Relaxed structures from a DFT study of an adlayer of atomic C on Si-terminated C54-TiSi2(111)

They can include metastable forms and reference structures, such as a clean host or a free molecule. Learned potentials proposed many of the starting structures, and made any amorphous part.

A slab (C9Si48Ti24), relaxed in rev-vdW-DF2 with the first 30 atoms held:
81
Lattice="11.8869 0 0 -3.2621 11.4608 0 0 0 20" pbc="T T F"
Si 0.07 2.651 6
Si 6.014 2.651 6
Si 2.945 6.471 6
Si 8.889 6.471 6
Si -0.123 10.292 6
Si 5.82 10.292 6
Si 3.042 1.896 6.934
Si 8.986 1.896 6.934
Si -0.026 5.716 6.934
Si 5.917 5.716 6.934
Si 2.849 9.536 6.934
Si 8.792 9.536 6.934
Ti 5.072 0.384 7.256
Ti 11.016 0.384 7.256
Ti 2.004 4.204 7.256
Ti 7.947 4.204 7.256
Ti -1.065 8.024 7.256
Ti 4.879 8.024 7.256
Ti -0.968 3.448 8.19
Ti 4.975 3.448 8.19
Ti 1.907 7.269 8.19
Ti 7.85 7.269 8.19
Ti -1.162 11.089 8.19
Ti 4.782 11.089 8.19
Si 1.062 1.936 8.512
Si 7.005 1.936 8.512
Si 3.937 5.757 8.512
Si 9.88 5.757 8.512
Si 0.868 9.577 8.512
Si 6.812 9.577 8.512
Si 4.017 1.214 9.413
Si 9.947 1.238 9.434
Si 6.834 5.027 9.445
Si -2.13 8.867 9.426
Si 3.835 8.865 9.414
Si 0.828 4.998 9.459
Si 2.91 3.439 9.715
Si -0.18 7.287 9.703
Si 5.804 7.273 9.692
Si 2.725 11.081 9.702
Si 8.658 11.101 9.742
Si 8.829 3.461 9.755
Si 2.604 6.352 10.396
Si 0.019 2.688 10.529
Si 8.688 6.461 10.489
Si -0.218 10.335 10.638
Si 5.742 10.388 10.634
Si 5.803 2.729 10.651
Ti 7.851 1.156 11.015
Ti 2.041 1.206 11.053
Ti 4.765 5.082 11.066
Ti -1.176 4.957 11.243
Ti 1.893 8.747 11.212
Ti 7.812 8.828 11.2
Ti 4.795 8.085 11.832
Ti 4.951 0.337 11.899
Ti 10.898 0.6 11.942
Ti -1.134 8.07 11.928
Ti 1.928 4.345 11.982
Ti 7.533 4.366 11.986
C 3.088 6.912 12.056
C -0.745 2.955 12.234
Si 3.841 10.342 12.332
Si 3.944 2.572 12.41
Si 9.341 2.776 12.352
Si -2.111 10.367 12.371
C 0.885 0.607 12.837
C 3.772 4.311 12.816
C 6.8 0.552 12.859
C -1.273 6.218 12.925
Si 8.849 6.567 12.896
C 0.76 8.142 12.9
C 6.65 8.213 12.875
Si 6.42 2.269 13.148
Si 0.507 6.321 13.101
Si 0.832 2.369 13.205
Si 6.178 6.473 13.243
Si 0.412 9.887 13.197
Si 6.342 9.994 13.155
Si 3.837 5.99 13.529
C 7.616 5.481 13.639

A slab (C12Si48Ti24), relaxed in rev-vdW-DF2 with the first 30 atoms held:
84
Lattice="11.8869 0 0 -3.2621 11.4608 0 0 0 20" pbc="T T F"
Si 0.07 2.651 6
Si 6.014 2.651 6
Si 2.945 6.471 6
Si 8.889 6.471 6
Si -0.123 10.292 6
Si 5.82 10.292 6
Si 3.042 1.896 6.934
Si 8.986 1.896 6.934
Si -0.026 5.716 6.934
Si 5.917 5.716 6.934
Si 2.849 9.536 6.934
Si 8.792 9.536 6.934
Ti 5.072 0.384 7.256
Ti 11.016 0.384 7.256
Ti 2.004 4.204 7.256
Ti 7.947 4.204 7.256
Ti -1.065 8.024 7.256
Ti 4.879 8.024 7.256
Ti -0.968 3.448 8.19
Ti 4.975 3.448 8.19
Ti 1.907 7.269 8.19
Ti 7.85 7.269 8.19
Ti -1.162 11.089 8.19
Ti 4.782 11.089 8.19
Si 1.062 1.936 8.512
Si 7.005 1.936 8.512
Si 3.937 5.757 8.512
Si 9.88 5.757 8.512
Si 0.868 9.577 8.512
Si 6.812 9.577 8.512
Si 9.971 1.216 9.391
Si 0.877 5.051 9.408
Si 3.784 8.809 9.438
Si 3.992 1.2 9.473
Si 6.892 4.987 9.483
Si -2.134 8.865 9.467
Si 2.904 3.45 9.723
Si 8.86 3.457 9.72
Si 5.793 7.249 9.729
Si -0.132 7.285 9.701
Si 2.711 11.066 9.684
Si 8.661 11.108 9.785
Si 5.823 2.552 10.528
Si 8.689 6.488 10.542
Si -0.31 10.41 10.466
Si -0.177 2.711 10.627
Si 2.805 6.42 10.585
Si 5.707 10.33 10.607
Ti 7.953 1.142 10.851
Ti 4.887 4.947 11.078
Ti -1.107 5.115 11.114
Ti 1.955 1.321 11.178
Ti 1.811 8.858 11.209
Ti 7.733 8.827 11.325
Ti -1.066 8.3 11.847
Ti 5.021 0.398 11.931
Ti 10.725 0.443 11.913
Ti 1.736 4.113 11.896
Ti 4.669 7.942 11.91
Ti 7.827 4.106 12.109
Si 0.832 6.553 12.229
C 0.249 9.989 12.232
Si 3.828 10.445 12.179
C 5.742 3.025 12.386
Si 10.2 2.989 12.537
C 2.508 7.391 12.55
C 8.614 2.064 12.591
C 5.111 5.998 12.844
C 0.761 0.31 12.936
C -0.797 6.417 12.934
C 3.46 1.29 12.983
C 6.436 8.293 12.994
C 9.19 8.59 12.998
Si 3.995 2.956 13.096
Si 0.452 2.15 13.234
Si 3.405 5.929 13.246
Si 6.078 10.042 13.234
Si -0.711 11.253 13.224
Si 6.945 1.7 13.351
Si 6.661 6.577 13.414
C 2.845 4.268 13.548
C 8.122 5.567 13.544
Si 9.436 6.791 13.452
Si 8.506 10.164 13.665

A slab (C12Si48Ti24), relaxed in rev-vdW-DF2 with the first 30 atoms held:
84
Lattice="11.8869 0 0 -3.2621 11.4608 0 0 0 20" pbc="T T F"
Si 0.07 2.651 6
Si 6.014 2.651 6
Si 2.945 6.471 6
Si 8.889 6.471 6
Si -0.123 10.292 6
Si 5.82 10.292 6
Si 3.042 1.896 6.934
Si 8.986 1.896 6.934
Si -0.026 5.716 6.934
Si 5.917 5.716 6.934
Si 2.849 9.536 6.934
Si 8.792 9.536 6.934
Ti 5.072 0.384 7.256
Ti 11.016 0.384 7.256
Ti 2.004 4.204 7.256
Ti 7.947 4.204 7.256
Ti -1.065 8.024 7.256
Ti 4.879 8.024 7.256
Ti -0.968 3.448 8.19
Ti 4.975 3.448 8.19
Ti 1.907 7.269 8.19
Ti 7.85 7.269 8.19
Ti -1.162 11.089 8.19
Ti 4.782 11.089 8.19
Si 1.062 1.936 8.512
Si 7.005 1.936 8.512
Si 3.937 5.757 8.512
Si 9.88 5.757 8.512
Si 0.868 9.577 8.512
Si 6.812 9.577 8.512
Si 3.971 1.218 9.443
Si 9.951 1.207 9.422
Si 6.828 5.031 9.441
Si -2.18 8.797 9.401
Si 0.929 5.022 9.465
Si 3.764 8.915 9.46
Si 8.825 3.433 9.71
Si 2.913 3.484 9.723
Si -0.184 7.27 9.662
Si 5.723 7.263 9.688
Si 8.67 11.053 9.728
Si 2.74 11.169 9.764
Si -0.485 10.188 10.445
Si 5.804 2.648 10.471
Si 8.651 6.429 10.514
Si 5.735 10.266 10.462
Si -0.067 2.677 10.612
Si 2.664 6.688 10.673
Ti -1.162 4.983 11.04
Ti 1.921 1.07 11.119
Ti 8.013 1.181 11.09
Ti 4.769 5.094 11.195
Ti 1.758 9.142 11.179
Ti 7.891 8.779 11.284
Ti 10.775 0.286 11.837
Ti 4.852 0.669 11.921
Ti 4.747 8.288 11.879
Ti 1.972 3.754 12.057
Ti 7.749 4.232 12.077
Ti -0.687 8.071 12.054
C 5.744 3.367 12.209
C 1.597 7.308 12.249
C 0.204 10.483 12.164
C 5.35 10.82 12.247
Si 10.007 2.775 12.394
Si 3.503 10.645 12.42
C 3.146 1.958 12.687
Si 6.449 6.45 12.712
Si 0.659 5.758 12.773
C 6.498 8.246 12.758
C 8.322 2.356 12.856
C -1.058 6.12 12.914
C 9.396 8.52 13.014
C 0.84 0.331 13.098
C 3.374 4.9 13.114
Si 0.302 2.12 13.223
Si 3.301 6.712 13.153
Si 4.227 3.33 13.293
Si 6.638 2.02 13.38
Si 9.222 6.729 13.364
Si 8.744 10.129 13.374
Si 2.693 0.247 13.481
Si 6.435 9.891 13.532
C 7.824 5.62 13.551

A slab (C12Si48Ti24), relaxed in rev-vdW-DF2 with the first 30 atoms held:
84
Lattice="11.8869 0 0 -3.2621 11.4608 0 0 0 20" pbc="T T F"
Si 0.07 2.651 6
Si 6.014 2.651 6
Si 2.945 6.471 6
Si 8.889 6.471 6
Si -0.123 10.292 6
Si 5.82 10.292 6
Si 3.042 1.896 6.934
Si 8.986 1.896 6.934
Si -0.026 5.716 6.934
Si 5.917 5.716 6.934
Si 2.849 9.536 6.934
Si 8.792 9.536 6.934
Ti 5.072 0.384 7.256
Ti 11.016 0.384 7.256
Ti 2.004 4.204 7.256
Ti 7.947 4.204 7.256
Ti -1.065 8.024 7.256
Ti 4.879 8.024 7.256
Ti -0.968 3.448 8.19
Ti 4.975 3.448 8.19
Ti 1.907 7.269 8.19
Ti 7.85 7.269 8.19
Ti -1.162 11.089 8.19
Ti 4.782 11.089 8.19
Si 1.062 1.936 8.512
Si 7.005 1.936 8.512
Si 3.937 5.757 8.512
Si 9.88 5.757 8.512
Si 0.868 9.577 8.512
Si 6.812 9.577 8.512
Si 3.963 1.202 9.418
Si 9.94 1.217 9.446
Si 6.85 4.996 9.446
Si 0.919 5.085 9.419
Si 3.826 8.799 9.419
Si -2.155 8.892 9.481
Si 2.702 11.019 9.627
Si 2.908 3.428 9.699
Si 8.844 3.485 9.677
Si -0.151 7.302 9.701
Si 5.817 7.28 9.751
Si 8.65 11.143 9.884
Si 5.781 2.534 10.496
Si 8.682 6.481 10.532
Si -0.334 10.403 10.476
Si -0.146 2.784 10.605
Si 2.85 6.432 10.554
Si 5.739 10.36 10.64
Ti 7.836 1.109 11.041
Ti 1.968 1.299 11.137
Ti 4.874 4.873 11.129
Ti 1.837 8.811 11.087
Ti -1.043 5.225 11.198
Ti 7.735 8.779 11.346
Ti 4.878 0.319 11.823
Ti 1.837 4.276 11.826
Ti 7.747 4.134 11.865
Ti 4.729 7.969 11.949
Ti -1.02 8.388 11.867
Ti 10.615 0.682 12.012
C 0.496 9.951 12.179
C 5.736 3.151 12.331
C 8.227 6.112 12.348
Si 0.763 6.554 12.349
Si 3.802 10.247 12.298
C 2.498 7.2 12.419
C 8.735 2.217 12.538
Si 10.182 3.286 12.597
C 6.625 0.426 12.784
C 3.307 1.28 12.816
C 5.205 6.065 12.823
C 9.203 8.813 12.928
Si 0.422 2.439 12.994
Si 4.011 2.9 13.02
C -0.852 6.641 13.031
Si -2.752 10.613 12.957
C 6.473 8.47 13.085
Si 6.152 10.198 13.221
Si 6.763 6.734 13.296
Si 3.525 5.952 13.36
Si -0.468 11.088 13.377
Si 7.069 2.039 13.477
C 2.956 4.27 13.469
Si 9.375 7.086 13.563

A slab (C13Si48Ti24), relaxed in rev-vdW-DF2 with the first 30 atoms held:
85
Lattice="11.8869 0 0 -3.2621 11.4608 0 0 0 20" pbc="T T F"
Si 0.07 2.651 6
Si 6.014 2.651 6
Si 2.945 6.471 6
Si 8.889 6.471 6
Si -0.123 10.292 6
Si 5.82 10.292 6
Si 3.042 1.896 6.934
Si 8.986 1.896 6.934
Si -0.026 5.716 6.934
Si 5.917 5.716 6.934
Si 2.849 9.536 6.934
Si 8.792 9.536 6.934
Ti 5.072 0.384 7.256
Ti 11.016 0.384 7.256
Ti 2.004 4.204 7.256
Ti 7.947 4.204 7.256
Ti -1.065 8.024 7.256
Ti 4.879 8.024 7.256
Ti -0.968 3.448 8.19
Ti 4.975 3.448 8.19
Ti 1.907 7.269 8.19
Ti 7.85 7.269 8.19
Ti -1.162 11.089 8.19
Ti 4.782 11.089 8.19
Si 1.062 1.936 8.512
Si 7.005 1.936 8.512
Si 3.937 5.757 8.512
Si 9.88 5.757 8.512
Si 0.868 9.577 8.512
Si 6.812 9.577 8.512
Si 9.967 1.21 9.403
Si 0.843 5.053 9.4
Si 3.986 1.233 9.481
Si 6.883 5.003 9.466
Si -2.126 8.861 9.466
Si 3.777 8.854 9.454
Si 8.847 3.454 9.725
Si 5.761 7.228 9.698
Si -0.146 7.291 9.674
Si 2.744 11.102 9.746
Si 8.692 11.078 9.735
Si 2.868 3.474 9.757
Si 5.835 2.584 10.536
Si 8.699 6.494 10.53
Si 5.678 10.191 10.509
Si -0.335 10.43 10.46
Si -0.165 2.712 10.594
Si 2.754 6.435 10.59
Ti 8.03 1.199 11.034
Ti 4.852 4.982 11.042
Ti -1.14 5.095 11.112
Ti 1.94 1.346 11.221
Ti 7.752 8.765 11.338
Ti 1.823 8.921 11.256
Ti 10.767 0.293 11.816
Ti -1.024 8.308 11.832
Ti 4.871 0.478 11.914
Ti 1.628 4.177 11.938
Ti 4.655 7.977 11.902
Ti 7.746 4.271 12.102
Si 0.89 6.675 12.23
C 0.215 10.06 12.24
C 5.506 3.171 12.307
Si 3.636 10.647 12.35
C 5.445 11.028 12.255
Si 9.988 2.821 12.399
C 2.564 7.502 12.62
C 8.275 2.424 12.807
C 5.117 6.016 12.809
C 0.789 0.334 12.934
C -0.742 6.307 12.887
C 6.38 8.348 12.98
C 3.434 1.35 13.105
Si 3.801 3.055 13.067
C 9.287 8.532 13.074
Si 0.298 2.143 13.216
Si 3.406 5.978 13.247
Si 6.627 1.921 13.308
Si -0.694 11.296 13.318
Si 6.647 6.646 13.42
Si 8.648 10.153 13.433
Si 9.5 6.738 13.458
C 2.717 4.385 13.601
C 8.098 5.638 13.601
Si 6.341 10.036 13.617

A slab (C13Si48Ti24), relaxed in rev-vdW-DF2 with the first 30 atoms held:
85
Lattice="11.8869 0 0 -3.2621 11.4608 0 0 0 20" pbc="T T F"
Si 0.07 2.651 6
Si 6.014 2.651 6
Si 2.945 6.471 6
Si 8.889 6.471 6
Si -0.123 10.292 6
Si 5.82 10.292 6
Si 3.042 1.896 6.934
Si 8.986 1.896 6.934
Si -0.026 5.716 6.934
Si 5.917 5.716 6.934
Si 2.849 9.536 6.934
Si 8.792 9.536 6.934
Ti 5.072 0.384 7.256
Ti 11.016 0.384 7.256
Ti 2.004 4.204 7.256
Ti 7.947 4.204 7.256
Ti -1.065 8.024 7.256
Ti 4.879 8.024 7.256
Ti -0.968 3.448 8.19
Ti 4.975 3.448 8.19
Ti 1.907 7.269 8.19
Ti 7.85 7.269 8.19
Ti -1.162 11.089 8.19
Ti 4.782 11.089 8.19
Si 1.062 1.936 8.512
Si 7.005 1.936 8.512
Si 3.937 5.757 8.512
Si 9.88 5.757 8.512
Si 0.868 9.577 8.512
Si 6.812 9.577 8.512
Si 4.025 1.195 9.428
Si 9.915 1.24 9.36
Si 3.785 8.835 9.429
Si 0.899 5.03 9.46
Si 6.84 5.049 9.519
Si -2.139 8.835 9.465
Si 8.865 3.5 9.678
Si -0.144 7.283 9.714
Si 5.801 7.311 9.724
Si 8.574 11.025 9.702
Si 2.749 11.113 9.743
Si 2.843 3.418 9.755
Si -0.258 10.277 10.442
Si -0.061 2.682 10.479
Si 2.77 6.51 10.501
Si 8.695 6.463 10.573
Si 5.668 10.33 10.611
Ti 1.908 1.034 10.844
Si 5.961 2.763 10.916
Ti 7.946 1.141 11.064
Ti 4.708 4.968 11.125
Ti -1.063 5.024 11.246
Ti 7.739 8.822 11.212
Ti 1.863 8.88 11.178
Ti 10.822 0.761 11.771
Ti 4.804 0.386 11.89
Ti 4.728 8.078 11.878
Ti -0.884 8.307 11.95
Si 9.244 3.097 12.017
C -0.78 2.84 12.314
Ti 1.611 3.347 12.335
C 2.483 7.111 12.312
C 0.436 10.01 12.251
Si 3.706 10.444 12.324
Ti 7.375 5.043 12.368
C 7.429 2.903 12.478
C 2.843 1.54 12.621
C 5.494 6.189 12.624
Si 0.938 5.977 12.661
Si 4.233 2.746 12.797
C 9.204 8.7 12.798
C 3.369 4.317 12.907
C -0.781 6.459 12.985
Si -2.691 10.517 12.99
C 6.195 8.963 13.127
Si -0.566 11.262 13.312
C 7.999 0.096 13.436
Si 6.739 1.415 13.386
Si 3.773 6.007 13.408
Si 9.448 6.972 13.471
Si 6.666 7.288 13.55
Si 6.3 10.699 13.659
C 11.143 0.148 13.76
C 7.972 6.153 14.016
Si -0.366 2.038 14.052

A slab (C13Si48Ti24), relaxed in rev-vdW-DF2 with the first 30 atoms held:
85
Lattice="11.8869 0 0 -3.2621 11.4608 0 0 0 20" pbc="T T F"
Si 0.07 2.651 6
Si 6.014 2.651 6
Si 2.945 6.471 6
Si 8.889 6.471 6
Si -0.123 10.292 6
Si 5.82 10.292 6
Si 3.042 1.896 6.934
Si 8.986 1.896 6.934
Si -0.026 5.716 6.934
Si 5.917 5.716 6.934
Si 2.849 9.536 6.934
Si 8.792 9.536 6.934
Ti 5.072 0.384 7.256
Ti 11.016 0.384 7.256
Ti 2.004 4.204 7.256
Ti 7.947 4.204 7.256
Ti -1.065 8.024 7.256
Ti 4.879 8.024 7.256
Ti -0.968 3.448 8.19
Ti 4.975 3.448 8.19
Ti 1.907 7.269 8.19
Ti 7.85 7.269 8.19
Ti -1.162 11.089 8.19
Ti 4.782 11.089 8.19
Si 1.062 1.936 8.512
Si 7.005 1.936 8.512
Si 3.937 5.757 8.512
Si 9.88 5.757 8.512
Si 0.868 9.577 8.512
Si 6.812 9.577 8.512
Si 3.98 1.2 9.438
Si 9.92 1.225 9.427
Si 0.917 5.058 9.41
Si 3.805 8.79 9.436
Si -2.157 8.861 9.449
Si 6.899 5.012 9.478
Si 2.698 11.012 9.635
Si 2.927 3.456 9.718
Si 8.877 3.49 9.727
Si -0.133 7.295 9.697
Si 5.813 7.26 9.732
Si 8.635 11.116 9.796
Si -0.37 10.349 10.436
Si 5.8 2.567 10.526
Si 8.716 6.508 10.543
Si -0.153 2.719 10.612
Si 2.846 6.431 10.588
Si 5.7 10.349 10.624
Ti 7.852 1.117 11.042
Ti 1.941 1.3 11.133
Ti -1.067 5.136 11.076
Ti 1.784 8.815 11.134
Ti 4.938 4.955 11.154
Ti 7.74 8.836 11.301
Ti 4.876 0.283 11.83
Ti 10.702 0.524 11.939
Ti 1.794 4.095 11.888
Ti 4.698 7.958 11.913
Ti -1.073 8.294 11.853
Ti 7.957 4.246 12.076
Si 0.786 6.48 12.243
C 0.229 10.003 12.204
C 5.85 3.277 12.344
Si 3.824 10.289 12.291
C 8.805 2.196 12.539
C 2.451 7.313 12.477
Si 10.366 3.134 12.576
C 6.625 0.468 12.779
C 0.791 0.339 12.928
C 3.481 1.348 12.873
C 5.096 6.104 12.911
C -0.817 6.477 12.977
C 6.495 8.309 12.97
C 9.189 8.617 12.984
Si 4.128 2.982 13.071
Si 0.547 2.171 13.237
Si -0.675 11.302 13.246
Si 3.404 5.956 13.295
Si 6.154 10.051 13.252
Si 6.68 6.603 13.443
Si 7.151 2.06 13.461
C 2.931 4.255 13.515
Si 9.42 6.829 13.478
C 8.127 5.59 13.627
Si 8.549 10.205 13.641

A slab (C14Si48Ti24), relaxed in rev-vdW-DF2 with the first 30 atoms held:
86
Lattice="11.8869 0 0 -3.2621 11.4608 0 0 0 20" pbc="T T F"
Si 0.07 2.651 6
Si 6.014 2.651 6
Si 2.945 6.471 6
Si 8.889 6.471 6
Si -0.123 10.292 6
Si 5.82 10.292 6
Si 3.042 1.896 6.934
Si 8.986 1.896 6.934
Si -0.026 5.716 6.934
Si 5.917 5.716 6.934
Si 2.849 9.536 6.934
Si 8.792 9.536 6.934
Ti 5.072 0.384 7.256
Ti 11.016 0.384 7.256
Ti 2.004 4.204 7.256
Ti 7.947 4.204 7.256
Ti -1.065 8.024 7.256
Ti 4.879 8.024 7.256
Ti -0.968 3.448 8.19
Ti 4.975 3.448 8.19
Ti 1.907 7.269 8.19
Ti 7.85 7.269 8.19
Ti -1.162 11.089 8.19
Ti 4.782 11.089 8.19
Si 1.062 1.936 8.512
Si 7.005 1.936 8.512
Si 3.937 5.757 8.512
Si 9.88 5.757 8.512
Si 0.868 9.577 8.512
Si 6.812 9.577 8.512
Si 3.981 1.197 9.438
Si 9.931 1.218 9.42
Si 3.828 8.793 9.422
Si 6.891 5.023 9.47
Si 0.833 5.13 9.487
Si -2.201 8.923 9.463
Si 8.799 3.427 9.627
Si 2.694 11.008 9.61
Si 2.913 3.4 9.711
Si -0.179 7.418 9.734
Si 5.796 7.256 9.768
Si 8.663 11.179 9.866
Si -0.262 10.491 10.381
Si 5.787 2.535 10.515
Si -0.092 2.753 10.584
Si 2.75 6.42 10.584
Si 8.682 6.481 10.583
Si 5.717 10.332 10.621
Ti 7.878 1.126 11.032
Ti 4.894 4.931 11.093
Ti 1.86 8.821 11.105
Ti 1.973 1.227 11.44
Ti 7.721 8.808 11.362
Ti -0.918 5.535 11.51
Ti 1.769 4.292 11.768
Ti 4.938 0.18 11.85
Ti 7.822 4.203 11.861
Ti -1.049 8.723 11.89
Ti 10.598 0.731 12.035
Ti 4.671 7.906 11.993
C 5.747 3.206 12.318
Si 10.231 3.296 12.319
Si 3.836 10.248 12.305
C 2.317 6.988 12.442
C 8.273 6.167 12.473
C 8.829 2.208 12.605
C 6.677 0.461 12.758
C -0.025 4.049 12.815
C 3.499 1.109 12.934
Si 3.993 2.828 12.901
C 5.037 5.992 12.925
C 0.818 9.574 12.894
C -0.771 7.015 13.025
C 9.085 9.092 12.965
C 0.435 1.111 13.074
C 6.415 8.378 13.08
Si 3.327 5.669 13.334
Si 6.655 6.634 13.318
Si 6.076 10.106 13.259
Si -2.326 10.791 13.326
Si 0.88 7.769 13.384
Si 7.119 2.075 13.458
Si 9.375 7.332 13.579
C 2.724 3.922 13.668
Si 1.046 2.849 13.757
Si -0.075 10.955 13.768

A slab (C14Si48Ti24), relaxed in rev-vdW-DF2 with the first 30 atoms held:
86
Lattice="11.8869 0 0 -3.2621 11.4608 0 0 0 20" pbc="T T F"
Si 0.07 2.651 6
Si 6.014 2.651 6
Si 2.945 6.471 6
Si 8.889 6.471 6
Si -0.123 10.292 6
Si 5.82 10.292 6
Si 3.042 1.896 6.934
Si 8.986 1.896 6.934
Si -0.026 5.716 6.934
Si 5.917 5.716 6.934
Si 2.849 9.536 6.934
Si 8.792 9.536 6.934
Ti 5.072 0.384 7.256
Ti 11.016 0.384 7.256
Ti 2.004 4.204 7.256
Ti 7.947 4.204 7.256
Ti -1.065 8.024 7.256
Ti 4.879 8.024 7.256
Ti -0.968 3.448 8.19
Ti 4.975 3.448 8.19
Ti 1.907 7.269 8.19
Ti 7.85 7.269 8.19
Ti -1.162 11.089 8.19
Ti 4.782 11.089 8.19
Si 1.062 1.936 8.512
Si 7.005 1.936 8.512
Si 3.937 5.757 8.512
Si 9.88 5.757 8.512
Si 0.868 9.577 8.512
Si 6.812 9.577 8.512
Si 3.892 1.214 9.428
Si 0.952 5.032 9.417
Si 6.858 5.023 9.448
Si 10.031 1.158 9.462
Si -2.128 8.801 9.451
Si 3.802 8.847 9.452
Si 2.69 11.033 9.622
Si 5.743 7.249 9.682
Si -0.105 7.281 9.672
Si 2.86 3.492 9.78
Si 8.718 10.996 9.765
Si 8.819 3.442 9.868
Si 5.676 2.581 10.42
Si 8.824 6.5 10.55
Si -0.304 10.25 10.549
Si 2.806 6.487 10.554
Si 5.755 10.286 10.632
Si -0.102 2.686 10.665
Ti 7.891 1.083 10.908
Ti -1.014 5.015 10.922
Ti 4.878 4.963 11.005
Ti 7.674 8.673 10.97
Ti 1.801 8.839 11.114
Ti 2.002 1.152 11.272
Ti 5.036 0.555 11.803
C 8.347 2.913 11.765
Ti -1.126 7.874 11.854
Ti 11.005 0.373 11.97
Ti 4.633 8.02 12
Ti 1.704 4.589 12.067
C 5.197 3.008 12.213
Ti 7.599 4.81 12.18
C 2.621 7.173 12.377
Si 10.063 3.069 12.567
C 5.659 6.232 12.634
C 6.944 0.611 12.661
C -0.191 6.046 12.701
Si 3.383 10.291 12.729
Si 9.098 9.548 12.842
C 1.853 2.743 12.924
Si 6.865 2.38 13.047
Si 3.659 2.447 13.107
C 0.164 8.999 13.057
C -2.165 11.298 13.108
Si 3.804 5.803 13.242
Si 6.255 10.046 13.211
Si -0.367 10.728 13.184
Si 0.973 7.386 13.293
C 3.893 0.705 13.44
Si 7.182 7.013 13.443
C 7.529 8.777 13.392
C 10.799 1.681 13.463
Si 10.173 5.276 13.49
C 4.638 9.322 13.54
Si 0.689 1.544 13.725
C 8.49 5.833 13.685

A slab (C14Si48Ti24), relaxed in rev-vdW-DF2 with the first 30 atoms held:
86
Lattice="11.8869 0 0 -3.2621 11.4608 0 0 0 20" pbc="T T F"
Si 0.07 2.651 6
Si 6.014 2.651 6
Si 2.945 6.471 6
Si 8.889 6.471 6
Si -0.123 10.292 6
Si 5.82 10.292 6
Si 3.042 1.896 6.934
Si 8.986 1.896 6.934
Si -0.026 5.716 6.934
Si 5.917 5.716 6.934
Si 2.849 9.536 6.934
Si 8.792 9.536 6.934
Ti 5.072 0.384 7.256
Ti 11.016 0.384 7.256
Ti 2.004 4.204 7.256
Ti 7.947 4.204 7.256
Ti -1.065 8.024 7.256
Ti 4.879 8.024 7.256
Ti -0.968 3.448 8.19
Ti 4.975 3.448 8.19
Ti 1.907 7.269 8.19
Ti 7.85 7.269 8.19
Ti -1.162 11.089 8.19
Ti 4.782 11.089 8.19
Si 1.062 1.936 8.512
Si 7.005 1.936 8.512
Si 3.937 5.757 8.512
Si 9.88 5.757 8.512
Si 0.868 9.577 8.512
Si 6.812 9.577 8.512
Si 9.929 1.205 9.409
Si 0.86 5.025 9.445
Si 6.837 4.993 9.438
Si 3.776 8.824 9.382
Si -2.104 8.858 9.405
Si 4.006 1.201 9.486
Si 8.818 3.484 9.733
Si 5.772 7.216 9.726
Si 8.645 11.049 9.656
Si 2.775 11.11 9.722
Si 2.859 3.432 9.753
Si -0.113 7.314 9.758
Si 5.862 2.598 10.487
Si -0.366 10.383 10.462
Si -0.174 2.574 10.569
Si 2.679 6.362 10.589
Si 5.545 10.18 10.554
Si 8.89 6.702 10.698
Ti 7.7 8.824 10.861
Ti -1.196 4.975 11.021
Ti 1.784 8.904 10.996
Ti 8.055 1.168 11.123
Ti 1.951 1.278 11.195
Ti 4.816 4.949 11.233
Ti 10.954 0.357 11.818
Ti 5.049 0.42 11.927
Ti 1.617 4.076 12.045
Ti 7.648 4.23 11.971
Ti 4.617 7.961 11.977
Ti -0.882 8.204 12.005
C 2.677 7.503 12.167
C 0.42 10.025 12.154
C 5.716 3.024 12.319
C 5.77 11.204 12.275
C 5.911 6.106 12.602
Si 3.81 10.558 12.626
C 8.942 5.789 12.669
Si 7.521 7.022 12.745
C 8.475 2.623 12.843
Si 10.284 2.69 12.754
C -0.499 4.218 12.833
Si 1.315 6.498 12.835
Si -2.726 9.689 12.788
C 0.878 0.093 12.934
C 3.452 1.307 13.022
Si 4.006 2.956 12.998
C 3.347 4.635 13.051
Si -0.578 11.187 13.211
C 7.677 8.769 13.332
Si 6.169 9.733 13.399
Si 6.88 2.022 13.534
C -0.236 7.119 13.52
Si 0.576 1.869 13.554
Si -1.34 5.67 13.57
C 4.512 9.137 13.603
Si 4.545 5.822 13.863
